Cu2GaBTe2Se2 (C2)

This crystal was modelled from Cu2GaBSe4 (I-4; itself a constructed crystal) by replacing 50% of the Se by Te in an ordered pattern.

How was it computed?
We optimised the atoms and lattice with plane-wave HSE06 in our DFT code, keeping the symmetry. For comparison we relaxed it with r2SCAN (our DFT code) and the machine-learned potential PET-MAD-S 1.6.

Computing times, on virtual CPUs of a shared AMD EPYC server
Method | k-points | One run
HSE06 (our DFT code) | 3×3×3 | 81 s on 1 CPU
r2SCAN (our DFT code) | 6×6×6 | 2.4 min on 1 CPU
SCAN (GPAW) | 6×6×6 | not given
TASK (GPAW) | 6×6×6 | not given
r2SCANh (VASP) | 3×3×3 | not given
PET-MAD-S 1.6 | n/a | under 1 s on 1 CPU
One run is the wall time to compute the 8-atom cell from scratch, at fixed geometry with those k-points, plus any analysis of its bands, orbitals and charges, which differs between methods. Semilocal runs correct the energies, forces and stresses of HSE06 (our DFT code) and r2SCANh (VASP) for a coarse k-mesh, and a single run's time leaves them out.

Spin-orbit coupling is left out of the properties listed below, though the crystal holds Te. The HSE06 k-mesh is coarse, which can put its gap about 0.05 eV off.

Where are the atoms?
The crystal is monoclinic (C2). Its primitive cell in extended XYZ format, in Å:
8
Lattice="-2.8257 2.8822 5.4268 2.8257 -2.8822 5.4268 2.8214 2.878 -5.4268" pbc="T T T"
B -0.002 2.88 2.612
Cu 0 0 0.153
Cu 2.824 -0.002 2.619
Ga 0 0 5.5
Te -1.331 1.605 3.945
Te 4.153 1.273 -1.481
Se 1.595 1.244 6.893
Se 1.227 1.634 1.466

What does the calculation predict?
Property | Method and value
Band gap (eV) | HSE06 gives 1.68, r2SCAN gives 0.95
Formation energy (eV/atom) | HSE06 gives −0.282, r2SCAN gives −0.212, PET-MAD-S 1.6 gives −0.227
Volume per atom (Å³) | HSE06 gives 22.07, r2SCAN gives 21.86, PET-MAD-S 1.6 gives 21.88
Bulk modulus (GPa) | PET-MAD-S 1.6 gives 64

In HSE06 the gap is nearly direct. PBEsol+D3(BJ) in the program GPAW disagrees on the formation energy, giving −0.089 eV/atom.

What is known of its stability?
At 0 K, HSE06 finds no imaginary vibration at the zone centre. Its HSE06 energy of mixing from Cu2GaBSe4 and Cu2GaBTe4 in the I-4 structure is +24 meV/atom.